Relaxed point defects in Ba5Nb4O15 (P-3m1)

Each is one defect in a periodic cell, named by the atoms that it adds and removes. Nearby atoms may have rearranged, and its site needn't be the most stable one. Unless it was free, the lattice is the bulk crystal's, which may come from another functional.

Nb in place of one O atom (Ba15Nb13O44, charge +3), loosely relaxed in r2SCAN:
72
Lattice="8.7164 5.0324 0 0 10.0648 0 0 0 11.8217" pbc="T T T"
O 5.816 5.021 0.002
O 1.464 7.529 0.001
O 4.398 7.563 0.034
O 2.959 10.045 0.044
O 4.4 12.521 0.041
O 7.268 12.537 0.038
Nb 2.882 1.685 1.217
Nb 5.815 6.616 1.188
Nb 0.077 6.743 1.188
O 1.441 0.85 2.257
O 2.885 3.351 2.257
O 1.46 5.875 2.251
O 4.405 5.899 2.304
O 7.257 5.85 2.252
O 0.002 8.324 2.301
O 5.926 8.349 2.323
O 7.352 10.82 2.335
Ba 0.048 3.318 2.415
Ba 5.807 3.374 2.514
Ba 2.888 8.371 2.518
O 4.245 10.959 2.492
Nb 5.837 10.047 3.253
Nb 2.853 5.016 3.761
Nb 8.7 5.072 3.763
O 1.372 4.231 4.583
O 4.288 4.155 4.59
O 7.274 4.211 4.595
O 2.884 6.68 4.595
O 8.641 6.748 4.582
O 4.482 9.156 4.64
O 1.449 9.292 4.59
O 5.89 11.661 4.644
Ba 2.785 1.741 5.02
Ba 5.762 6.593 5.027
Ba 0.064 6.793 5.033
Nb 5.76 10.076 5.861
Ba 0.072 3.306 6.832
Ba 5.816 3.448 6.778
Ba 2.821 8.316 6.783
O 5.804 8.409 7.13
O 7.31 10.729 7.105
O 2.885 3.359 7.224
O 4.376 5.819 7.24
O 1.505 5.894 7.238
O 7.299 5.861 7.235
O 1.473 10.846 7.227
O 4.441 10.956 7.169
O 8.694 13.411 7.245
Nb 2.911 5.016 8.068
Nb 0.014 10.052 8.065
Nb 5.841 10.04 8.37
Ba 2.895 1.677 9.318
Ba 0.041 6.699 9.313
Ba 5.829 6.666 9.314
O 0.025 1.683 9.54
O 1.442 4.179 9.542
O 4.356 9.208 9.526
O 7.305 9.18 9.503
O 5.857 11.747 9.525
O 4.383 4.136 9.571
O 2.953 6.719 9.571
O 1.494 9.205 9.574
O 7.264 14.223 9.571
Nb 0.036 3.326 10.601
Nb 2.916 8.371 10.588
Nb 5.828 13.408 10.59
O 1.484 2.496 11.81
O 0 5.006 11.817
Ba 2.923 5.011 11.819
O 7.285 7.539 11.814
Ba 0.016 10.049 11.819
Ba 5.84 10.042 11.768

Nb in place of one O atom (Ba15Nb13O44, charge +5), loosely relaxed in r2SCAN:
72
Lattice="8.7164 5.0324 0 0 10.0648 0 0 0 11.8217" pbc="T T T"
Ba 2.916 5.037 0.001
O 5.809 5.014 0.014
O 1.466 7.543 0.016
O 4.407 7.586 0.039
O 2.974 10.056 0.012
O 4.4 12.511 0.014
O 7.253 12.517 0.039
Ba 8.71 15.071 0.001
Nb 2.825 1.716 1.144
Nb 0.038 6.72 1.21
Nb 5.814 6.656 1.208
O 1.454 5.864 2.248
O 7.263 5.857 2.247
O 2.909 3.311 2.253
O 4.41 5.91 2.308
O 5.955 8.386 2.343
O 7.327 10.771 2.34
O 1.484 10.913 2.251
O 8.705 13.343 2.308
Ba 0.043 3.32 2.383
O 4.312 10.92 2.381
Ba 5.806 3.413 2.496
Ba 2.848 8.351 2.496
Nb 5.719 10.109 3.255
Nb 2.833 5.018 3.765
Nb 8.685 5.09 3.766
O 4.26 4.12 4.583
O 7.28 4.208 4.601
O 1.326 4.255 4.573
O 2.896 6.677 4.599
O 8.593 6.779 4.57
O 4.656 9.071 4.615
O 1.461 9.334 4.58
O 6.087 11.555 4.611
Ba 2.714 1.775 5.004
Ba 5.735 6.515 5.04
Ba 0.126 6.863 5.042
Nb 5.783 10.078 6.011
Ba 5.823 3.463 6.811
Ba 2.819 8.317 6.808
Ba 0.122 3.27 6.9
O 4.384 10.919 7.005
O 5.898 8.423 7.122
O 7.308 10.729 7.102
O 2.9 3.36 7.229
O 4.365 5.848 7.248
O 1.457 10.864 7.23
O 7.285 5.849 7.251
O 1.495 5.884 7.252
O 8.698 13.409 7.251
Nb 2.915 5.02 8.068
Nb 0.009 10.049 8.067
Nb 5.847 10.031 8.49
Ba 2.899 1.675 9.31
Ba 0.041 6.715 9.334
Ba 5.821 6.653 9.333
O 0.015 1.694 9.543
O 1.429 4.173 9.54
O 4.352 9.194 9.466
O 7.285 9.195 9.535
O 5.847 11.752 9.463
O 4.387 4.141 9.57
O 2.95 6.726 9.584
O 1.5 9.204 9.569
O 7.26 14.212 9.584
Nb 0.031 3.329 10.595
Nb 5.817 3.385 10.614
Nb 2.872 8.354 10.618
O 1.471 2.503 11.804
O 0.004 5.01 11.817
O 7.282 7.541 11.819
Ba 5.831 10.047 11.772

Nb in place of one O atom (Ba15Nb13O44, charge +7), loosely relaxed in r2SCAN:
72
Lattice="8.7164 5.0324 0 0 10.0648 0 0 0 11.8217" pbc="T T T"
O 5.809 5.008 0.004
O 1.47 7.55 0.007
O 4.418 7.589 0.016
O 2.987 10.051 0.006
O 4.407 12.507 0.008
O 7.255 12.505 0.013
Nb 2.838 1.708 1.153
Nb 5.821 6.628 1.192
Nb 0.068 6.729 1.191
O 1.455 5.859 2.233
O 7.267 5.853 2.232
O 2.924 3.293 2.256
O 4.416 5.911 2.292
O 5.949 8.365 2.319
O 7.333 10.78 2.298
O 1.508 10.906 2.255
O 4.35 10.899 2.325
O 8.7 13.333 2.295
Ba 0.073 3.303 2.399
Ba 5.811 3.421 2.5
Ba 2.839 8.34 2.501
Nb 5.77 10.077 3.11
Nb 2.855 5.025 3.769
Nb 8.685 5.065 3.769
O 4.27 4.107 4.58
O 1.339 4.265 4.567
O 2.93 6.688 4.597
O 8.59 6.759 4.564
O 4.821 9.095 4.593
O 1.473 9.33 4.579
O 6.175 11.384 4.587
O 7.283 14.238 4.6
Ba 2.649 1.814 5
Ba 5.748 6.507 5.053
Ba 0.144 6.854 5.056
Nb 5.615 10.174 6.011
Ba 0.097 3.293 6.888
Ba 5.825 3.517 6.853
Ba 2.77 8.287 6.852
O 5.818 8.57 7.114
O 7.113 10.778 7.115
O 4.349 10.919 7.107
O 2.902 3.362 7.221
O 1.446 10.883 7.221
O 1.445 5.851 7.257
O 4.338 5.877 7.253
O 7.278 5.887 7.255
O 8.687 13.425 7.255
Nb 0.006 0.007 8.062
Nb 2.897 5.014 8.062
Nb 5.889 10.012 8.659
Ba 2.877 1.687 9.318
Ba 5.809 6.628 9.341
Ba 0.064 6.742 9.34
O 1.42 4.168 9.548
O 4.385 9.212 9.47
O 7.298 9.192 9.517
O 5.834 11.713 9.475
O 0.003 1.703 9.551
O 4.399 4.12 9.555
O 2.948 6.742 9.576
O 1.53 9.212 9.556
O 7.246 14.199 9.572
Nb 0.088 3.296 10.649
Nb 5.818 3.407 10.642
Nb 2.858 8.344 10.643
O 1.478 2.497 11.809
Ba 2.925 5.033 11.818
O 7.276 7.561 11.808
Ba 0.002 10.035 11.818
Ba 5.835 10.042 11.805
O 8.703 10.038 11.802

Nb in place of one O atom (Ba15Nb13O44, charge -1), loosely relaxed in r2SCAN:
72
Lattice="8.7164 5.0324 0 0 10.0648 0 0 0 11.8217" pbc="T T T"
Ba 2.9 5.1 0.01
O 7.259 7.651 0.008
O 7.241 12.672 0.003
O 1.435 7.777 0.085
O 4.34 7.767 0.081
Nb 2.88 9.341 0.932
Nb 2.899 1.735 1.008
Nb 0.028 6.725 1.258
Nb 5.77 6.729 1.26
O 4.307 10.639 2.141
O 1.452 10.676 2.133
O 7.233 5.846 2.205
O 7.265 10.881 2.204
O 1.426 5.844 2.339
O 4.375 5.849 2.333
Ba 0.006 3.338 2.441
O 2.904 3.289 2.448
O 5.85 8.293 2.406
O 8.667 13.326 2.395
Ba 5.799 13.402 2.441
Ba 2.926 7.986 3.164
Nb 0.012 10.03 3.703
Nb 5.803 10.037 3.707
Nb 2.894 4.801 3.822
O 0.004 1.654 4.497
O 5.794 11.727 4.495
O 7.241 4.256 4.56
O 7.286 9.287 4.558
O 1.425 4.07 4.672
O 4.38 4.086 4.661
O 1.385 9.24 4.729
O 4.433 9.245 4.743
O 2.891 6.422 4.885
Ba 2.903 11.677 5.025
Ba 5.856 6.664 5.075
Ba 8.668 11.699 5.067
Ba 5.79 3.347 6.762
Ba 0.009 3.352 6.765
Ba 2.908 8.375 6.888
O 1.401 0.889 7.167
O 2.907 3.417 7.196
O 7.238 5.908 7.194
O 5.87 8.432 7.166
O 4.385 10.941 7.177
O 7.266 10.955 7.183
O 8.655 13.464 7.154
O 1.436 5.904 7.261
O 4.353 5.922 7.254
Nb 8.687 5.051 8.003
Nb 5.83 10.09 8.005
Nb 2.902 5.077 8.076
Ba 2.898 1.746 9.229
Ba 5.8 6.745 9.335
Ba 8.711 11.78 9.336
O 1.41 9.267 9.389
O 4.394 9.27 9.403
O 1.424 4.159 9.491
O 4.366 4.169 9.498
O 7.241 4.235 9.483
O 8.675 6.77 9.498
O 7.275 9.279 9.488
O 5.824 11.802 9.498
O 2.881 6.588 9.613
Nb 2.902 8.493 10.394
Nb 5.816 3.389 10.539
Nb 8.698 8.424 10.533
Ba 8.591 5.09 11.74
O 0.068 5.163 11.745
O 5.734 5.167 11.74
O 1.399 2.601 11.783
O 4.398 2.618 11.799
Ba 5.908 10.123 11.751

Nb in place of one O atom (Ba15Nb13O44, charge -3, atomic moments summing to 1.8 μB), loosely relaxed in r2SCAN:
72
Lattice="8.7164 5.0324 0 0 10.0648 0 0 0 11.8217" pbc="T T T"
O 1.388 2.555 0.016
Ba 2.912 5.037 0.001
Ba 8.61 5.029 0
O 0.221 5.052 0.017
Nb 3.987 10.042 0.025
O 7.266 12.638 0.048
O 4.274 7.742 0.145
Nb 2.692 1.676 1.237
Nb 5.791 6.738 1.219
Nb 0.074 6.757 1.292
O 4.307 10.692 2.175
O 3.052 3.459 2.322
O 7.21 5.847 2.292
O 0.055 8.431 2.327
O 5.947 8.4 2.315
O 7.319 10.967 2.338
O 1.33 0.897 2.408
Ba 5.761 3.34 2.44
O 1.471 5.905 2.352
O 4.352 5.964 2.353
Ba 0.002 3.361 2.547
Ba 2.855 8.358 2.588
Nb 5.764 10.036 3.704
Nb 2.938 5.003 3.763
Nb 8.653 5.04 3.78
O 5.636 11.724 4.518
O 1.482 4.144 4.609
O 4.38 9.174 4.631
O 7.244 9.312 4.615
O 7.234 14.187 4.588
O 4.391 4.254 4.655
O 2.854 6.678 4.658
O 8.564 6.702 4.656
O 1.402 9.286 4.658
Ba 8.698 11.731 5.03
Ba 2.869 1.682 5.051
Ba 5.767 6.722 5.062
Ba 5.769 3.338 6.765
Ba 2.873 8.392 6.766
Ba 8.687 8.408 6.781
O 2.844 3.384 7.173
O 4.382 5.803 7.186
O 1.473 5.925 7.208
O 7.222 5.931 7.23
O 7.224 10.841 7.156
O 1.394 10.854 7.154
O 4.361 10.949 7.201
O 8.578 13.433 7.162
O 5.626 8.406 7.286
Nb 8.652 5.033 8.04
Nb 2.912 5.057 8.066
Nb 5.776 10.097 8.097
Ba 2.845 1.699 9.251
Ba 0.002 6.72 9.26
Ba 5.76 6.725 9.363
O 1.339 9.194 9.418
O 7.347 9.166 9.396
O 0.033 1.631 9.488
O 4.356 4.075 9.476
O 1.485 4.19 9.484
O 7.222 4.211 9.536
O 3.054 6.594 9.522
O 5.953 11.724 9.486
O 4.318 9.427 9.675
Nb 0.068 3.306 10.531
Nb 2.697 8.385 10.572
Nb 5.785 13.39 10.594
Ba 6.536 10.072 11.75
O 4.305 12.352 11.707
O 5.672 5.035 11.815
O 1.351 7.534 11.789
O 7.27 7.49 11.767

Nb in place of one O atom (Ba15Nb13O44, charge +2, atomic moments summing to 0.9 μB), loosely relaxed in r2SCAN:
72
Lattice="8.7164 5.0324 0 0 10.0648 0 0 0 11.8217" pbc="T T T"
O 2.958 10.047 0.01
O 4.408 12.546 0.011
O 7.196 7.541 0.078
Ba 5.734 10.118 0.059
O 8.693 10.143 0.068
Nb 2.902 1.69 1.258
Nb 5.761 6.721 1.296
Nb 8.691 11.792 1.293
O 1.467 0.847 2.239
O 2.917 3.348 2.243
O 7.165 5.814 2.238
O 1.464 5.999 2.232
O 4.298 5.875 2.253
O 5.786 8.361 2.322
O 4.343 10.919 2.348
O 7.282 10.948 2.318
O 8.691 13.479 2.258
Ba 8.709 8.402 2.431
Ba 5.784 3.348 2.487
Ba 2.906 8.431 2.486
Nb 2.98 5.13 3.713
Nb 8.68 15.006 3.714
Nb 5.83 10.065 3.787
O 1.421 4.339 4.352
O 8.6 6.685 4.362
O 4.334 4.21 4.592
O 2.961 6.743 4.613
O 7.275 9.229 4.601
O 1.436 9.253 4.591
O 7.271 14.221 4.616
O 4.413 9.229 4.666
O 5.85 11.713 4.66
Ba 3.075 11.654 4.922
Ba 5.819 6.785 5.144
Ba 8.667 11.721 5.135
Ba 0.423 3.143 6.154
Ba 5.764 3.464 6.777
Ba 2.807 8.389 6.779
O 1.49 5.924 7.142
O 4.436 10.883 7.081
O 2.938 3.403 7.165
O 7.252 5.85 7.155
O 1.439 10.865 7.164
O 4.332 5.918 7.266
O 8.656 13.434 7.264
O 6.212 8.375 7.668
O 7.497 10.526 7.662
Nb 2.854 5.066 8.034
Nb 8.674 5.076 8.035
Nb 5.65 10.17 8.24
Nb 8.101 8.703 8.612
Ba 2.798 1.749 9.34
O 1.269 4.259 9.432
O 7.193 4.207 9.534
Ba 5.663 6.603 9.474
O 2.866 6.763 9.54
O 8.587 6.806 9.462
Ba 0.023 6.883 9.459
O 1.476 9.296 9.548
O 4.345 9.273 9.515
O 5.788 11.735 9.518
O 4.305 4.14 9.556
Nb 5.768 3.397 10.63
Nb 2.852 8.419 10.627
Nb 8.651 8.43 10.925
O 1.577 2.461 11.737
O 5.751 5.011 11.819
Ba 8.687 5.044 11.804
Ba 2.885 5.064 11.804
O 1.446 7.621 11.816
O 4.351 7.555 11.808
O 7.263 12.602 11.809

Nb in place of one O atom (Ba15Nb13O44, charge +4, atomic moments summing to 0.6 μB), loosely relaxed in r2SCAN:
72
Lattice="8.7164 5.0324 0 0 10.0648 0 0 0 11.8217" pbc="T T T"
O 5.812 5.021 0.011
O 1.46 7.533 0.008
O 4.396 7.578 0.038
O 2.958 10.053 0.028
O 4.391 12.521 0.027
O 7.252 12.529 0.041
Nb 2.849 1.702 1.179
Nb 5.816 6.632 1.194
Nb 0.064 6.734 1.192
O 1.467 0.85 2.259
O 2.899 3.326 2.26
O 1.449 5.864 2.252
O 4.406 5.905 2.301
O 7.26 5.862 2.253
O 5.927 8.372 2.339
O 7.332 10.806 2.35
O 8.711 13.352 2.3
Ba 0.037 3.324 2.413
O 4.297 10.928 2.422
Ba 5.807 3.389 2.503
Ba 2.871 8.362 2.503
Nb 5.783 10.076 3.275
Nb 2.849 5.015 3.764
Nb 8.7 5.076 3.765
O 4.284 4.146 4.587
O 1.362 4.235 4.582
O 7.28 4.208 4.595
O 2.888 6.679 4.594
O 8.629 6.755 4.58
O 4.538 9.133 4.637
O 1.457 9.304 4.586
O 5.945 11.629 4.638
Ba 2.777 1.746 5.012
Ba 5.754 6.562 5.027
Ba 0.091 6.821 5.028
Nb 5.798 10.064 5.924
Ba 5.82 3.454 6.784
Ba 2.821 8.316 6.786
Ba 0.102 3.285 6.851
O 5.841 8.41 7.136
O 7.306 10.751 7.12
O 4.43 10.917 7.105
O 2.895 3.357 7.226
O 4.371 5.834 7.241
O 1.501 5.885 7.241
O 7.295 5.854 7.24
O 1.467 10.855 7.226
O 8.697 13.411 7.244
Nb 2.916 5.017 8.065
Nb 0.014 10.05 8.063
Nb 5.846 10.035 8.413
Ba 2.901 1.674 9.311
Ba 0.046 6.706 9.32
Ba 5.829 6.658 9.321
O 0.02 1.69 9.543
O 1.434 4.177 9.543
O 4.354 9.207 9.509
O 7.292 9.19 9.514
O 5.843 11.746 9.507
O 4.385 4.143 9.572
O 2.95 6.724 9.577
O 1.494 9.202 9.572
O 7.26 14.217 9.578
Nb 0.031 3.328 10.594
Nb 2.904 8.367 10.594
Nb 5.822 13.421 10.594
O 1.474 2.501 11.812
Ba 2.921 5.025 11.82
O 7.279 7.544 11.816
Ba 0.007 10.043 11.82
Ba 5.833 10.046 11.771
O 8.708 10.041 11.819

Nb in place of one O atom (Ba15Nb13O44, charge +6, atomic moments summing to 0.9 μB), loosely relaxed in r2SCAN:
72
Lattice="8.7164 5.0324 0 0 10.0648 0 0 0 11.8217" pbc="T T T"
O 5.809 5.01 0.013
O 1.466 7.545 0.013
O 4.404 7.578 0.033
O 2.968 10.054 0.01
O 4.394 12.516 0.009
O 7.255 12.519 0.034
Nb 2.826 1.715 1.142
Nb 5.816 6.634 1.191
Nb 0.06 6.731 1.191
O 1.459 5.863 2.241
O 7.266 5.854 2.24
O 2.914 3.301 2.256
O 4.417 5.907 2.303
O 5.949 8.376 2.309
O 7.334 10.778 2.31
O 1.496 10.912 2.255
O 4.341 10.903 2.321
O 8.709 13.338 2.303
Ba 0.063 3.309 2.389
Ba 5.809 3.417 2.494
Ba 2.844 8.345 2.493
Nb 5.754 10.089 3.134
Nb 2.85 5.023 3.766
Nb 8.689 5.073 3.767
O 4.268 4.105 4.58
O 1.339 4.26 4.571
O 2.925 6.687 4.596
O 8.595 6.764 4.569
O 4.844 9.085 4.601
O 1.478 9.336 4.578
O 6.166 11.387 4.597
O 7.286 14.242 4.597
Ba 2.666 1.806 5.008
Ba 5.751 6.514 5.046
Ba 0.134 6.852 5.047
Nb 5.673 10.143 6.062
Ba 5.828 3.507 6.836
Ba 2.778 8.289 6.835
Ba 0.088 3.293 6.905
O 5.844 8.484 7.114
O 7.214 10.777 7.104
O 4.346 10.926 7.113
O 2.895 3.36 7.228
O 1.449 10.88 7.227
O 1.468 5.868 7.254
O 4.35 5.859 7.251
O 7.277 5.865 7.254
O 8.697 13.42 7.253
Nb 2.902 5.016 8.066
Nb 0.008 10.064 8.066
Nb 5.846 10.034 8.595
Ba 2.875 1.687 9.325
Ba 5.814 6.649 9.33
Ba 0.046 6.725 9.33
O 0.01 1.696 9.549
O 1.428 4.171 9.548
O 4.357 9.193 9.494
O 7.303 9.188 9.509
O 5.844 11.749 9.491
O 4.392 4.139 9.562
O 2.942 6.735 9.577
O 1.506 9.205 9.562
O 7.249 14.209 9.577
Nb 0.048 3.319 10.613
Nb 5.815 3.396 10.625
Nb 2.864 8.351 10.626
O 1.467 2.503 11.805
Ba 2.918 5.034 11.819
O 7.276 7.549 11.812
Ba 5.834 10.044 11.764
O 8.71 10.041 11.812
Ba 8.714 15.072 11.819

Nb in place of one O atom (Ba15Nb13O44, charge -2, atomic moments summing to 0.9 μB), loosely relaxed in r2SCAN:
72
Lattice="8.7164 5.0324 0 0 10.0648 0 0 0 11.8217" pbc="T T T"
O 5.672 5.007 0.001
O 0.223 5.093 -0.001
Nb 3.983 10.073 0.007
O 1.326 2.572 0.059
O 4.287 7.752 0.124
O 7.246 12.631 0.056
Nb 2.685 1.678 1.246
Nb 5.793 6.746 1.237
Nb 0.089 6.757 1.301
O 4.322 10.693 2.154
O 3.049 3.471 2.308
O 7.193 5.848 2.276
O 1.464 5.914 2.346
O 4.355 5.968 2.332
O 0.035 8.433 2.309
O 5.944 8.378 2.321
O 1.333 0.868 2.399
Ba 5.763 3.333 2.44
O 7.336 10.957 2.354
Ba 0.011 3.354 2.561
Ba 2.862 8.37 2.579
Nb 5.768 10.048 3.719
Nb 2.942 4.997 3.767
Nb 8.662 5.031 3.791
O 5.646 11.727 4.531
O 1.484 4.147 4.61
O 4.396 4.254 4.648
O 2.863 6.68 4.636
O 8.573 6.699 4.644
O 4.374 9.188 4.628
O 7.234 9.301 4.624
O 7.232 14.194 4.585
O 1.396 9.263 4.657
Ba 8.695 11.725 5.045
Ba 2.878 1.684 5.056
Ba 5.774 6.725 5.068
Ba 5.778 3.349 6.759
Ba 2.876 8.384 6.759
Ba 8.692 8.41 6.775
O 1.399 10.853 7.137
O 2.868 3.39 7.168
O 4.379 5.82 7.178
O 1.474 5.923 7.205
O 7.229 5.934 7.233
O 7.228 10.839 7.187
O 4.372 10.959 7.205
O 8.585 13.434 7.17
O 5.645 8.408 7.288
Nb 8.664 5.037 8.027
Nb 2.917 5.064 8.054
Nb 5.767 10.089 8.098
Ba 2.84 1.706 9.233
Ba 0.006 6.711 9.27
Ba 5.762 6.725 9.367
O 1.339 9.199 9.426
O 7.34 9.168 9.441
O 0.043 1.622 9.494
O 4.378 4.088 9.474
O 1.484 4.172 9.471
O 7.197 4.195 9.531
O 3.05 6.594 9.524
O 5.95 11.724 9.524
O 4.303 9.441 9.661
Nb 0.075 3.302 10.518
Nb 2.695 8.381 10.562
Nb 5.784 13.375 10.577
O 4.276 12.368 11.679
Ba 2.92 5.03 11.817
Ba 8.604 5.028 11.811
O 7.224 7.461 11.754
O 1.352 7.56 11.797
Ba 6.538 10.029 11.816

Nb in place of one Ba atom (Ba14Nb13O45, charge +3), loosely relaxed in r2SCAN:
72
Lattice="8.7164 5.0324 0 0 10.0648 0 0 0 11.8217" pbc="T T T"
Ba 2.894 5.042 0.001
Ba 8.698 5.036 0
O -0.001 5.078 0.02
O 7.225 7.522 0.02
O 5.79 5.052 0.057
O 1.424 7.554 0.059
O 4.271 2.57 0.219
O 2.813 10.112 0.217
Nb 2.855 1.707 1.191
Nb 5.883 6.774 1.216
Nb 8.694 11.646 1.217
O 5.555 8.439 2.114
O 7.086 11.105 2.113
O 4.23 5.812 2.303
O 8.711 13.556 2.307
O 1.118 1.258 2.381
O 2.381 3.426 2.39
Ba 5.863 3.394 2.468
O 1.257 5.93 2.46
O 7.104 5.998 2.461
Ba 2.898 8.321 2.468
O 4.182 10.999 2.517
Nb 0.497 3.071 3.328
Nb 5.799 10.072 3.545
Nb 3.03 5.077 3.684
O 7.588 9.05 3.72
Nb 0.029 9.935 3.684
O 0.089 1.773 4.642
O 1.422 4.068 4.646
O 4.313 4.093 4.568
O 4.637 9.117 4.616
O 1.528 9.33 4.565
O 6.035 11.56 4.615
O 7.328 4.266 4.672
O 2.868 6.624 4.668
Ba 0.053 6.649 5.103
Ba 5.895 6.694 5.105
Ba 3.08 11.644 5.184
Ba 2.959 8.341 6.789
Ba 5.883 13.398 6.794
Ba 0.064 3.316 6.981
O 2.937 3.33 7.239
O 1.494 5.805 7.231
O 4.391 5.829 7.213
O 7.339 5.868 7.232
O 0.056 8.38 7.216
O 5.854 8.39 7.242
O 1.489 10.891 7.237
O 7.284 10.862 7.238
O 4.409 10.874 7.252
Nb 2.96 4.996 8.053
Nb 0.059 10.038 8.052
Nb 5.846 10.045 8.084
Ba 0.011 6.705 9.335
Ba 5.82 6.702 9.337
Ba 2.941 11.723 9.349
O 1.388 4.187 9.525
O 7.196 4.216 9.495
O 2.853 6.755 9.497
O 8.692 6.768 9.527
O 4.311 4.202 9.625
O 4.287 9.247 9.589
O 7.26 9.227 9.598
O 1.421 9.262 9.625
O 5.758 11.792 9.59
Nb 0.025 3.34 10.585
Nb 5.863 3.404 10.574
Nb 2.889 8.318 10.573
O 1.471 2.507 11.766
O 4.266 7.513 11.801
Ba 5.802 10.07 11.769
O 7.251 12.678 11.798

Nb in place of one Ba atom (Ba14Nb13O45, charge +2, atomic moments summing to 0.9 μB), loosely relaxed in r2SCAN:
72
Lattice="8.7164 5.0324 0 0 10.0648 0 0 0 11.8217" pbc="T T T"
Ba 2.887 5.036 0.015
Ba 8.704 5.045 0.015
O 1.426 7.567 0.05
O 5.781 5.044 0.05
O 4.275 2.566 0.175
O 2.82 10.11 0.176
Nb 2.897 1.683 1.206
Nb 5.875 6.764 1.225
Nb 8.7 11.658 1.225
O 5.619 8.427 2.165
O 7.131 11.051 2.164
O 4.251 5.821 2.298
O 8.707 13.537 2.298
O 1.188 1.209 2.369
O 2.456 3.397 2.372
O 1.3 5.926 2.42
O 7.138 5.972 2.419
Ba 2.921 8.354 2.47
O 4.203 10.992 2.466
Ba 5.846 13.423 2.471
Nb 0.53 3.05 3.216
Nb 5.906 10.01 3.641
Nb 3.007 5.084 3.714
Nb 0.006 9.952 3.712
O 7.557 9.058 4.075
O 0.019 1.732 4.582
O 4.323 4.125 4.586
O 1.417 4.151 4.584
O 4.583 9.141 4.615
O 1.496 9.294 4.584
O 5.997 11.592 4.613
O 2.912 6.659 4.662
O 7.312 14.281 4.662
Ba 0.046 6.662 5.086
Ba 5.876 6.696 5.086
Ba 3.066 11.65 5.118
Ba 2.954 8.358 6.794
Ba 5.861 13.395 6.794
Ba 0.038 3.334 6.876
O 2.925 3.341 7.22
O 1.486 5.821 7.227
O 4.375 5.835 7.228
O 7.322 5.865 7.227
O 0.042 8.391 7.23
O 5.85 8.397 7.241
O 1.473 10.895 7.217
O 7.274 10.866 7.238
O 4.404 10.877 7.252
Nb 2.939 4.998 8.057
Nb 5.842 10.049 8.097
Nb 0.047 10.054 8.056
Ba 0.007 6.708 9.344
Ba 5.816 6.705 9.344
Ba 2.93 11.728 9.346
O 1.388 4.195 9.52
O 7.2 4.218 9.513
O 2.853 6.752 9.514
O 8.685 6.766 9.519
O 4.31 4.196 9.614
O 4.288 9.245 9.585
O 7.249 9.236 9.599
O 1.426 9.266 9.614
O 5.76 11.793 9.586
Nb 0.03 3.337 10.581
Nb 5.853 3.401 10.577
Nb 2.886 8.328 10.578
O 1.443 2.522 11.766
O 4.272 7.538 11.815
O 7.197 7.514 11.816
Ba 5.817 10.061 11.795
O 8.712 10.137 11.818
O 7.231 12.66 11.814
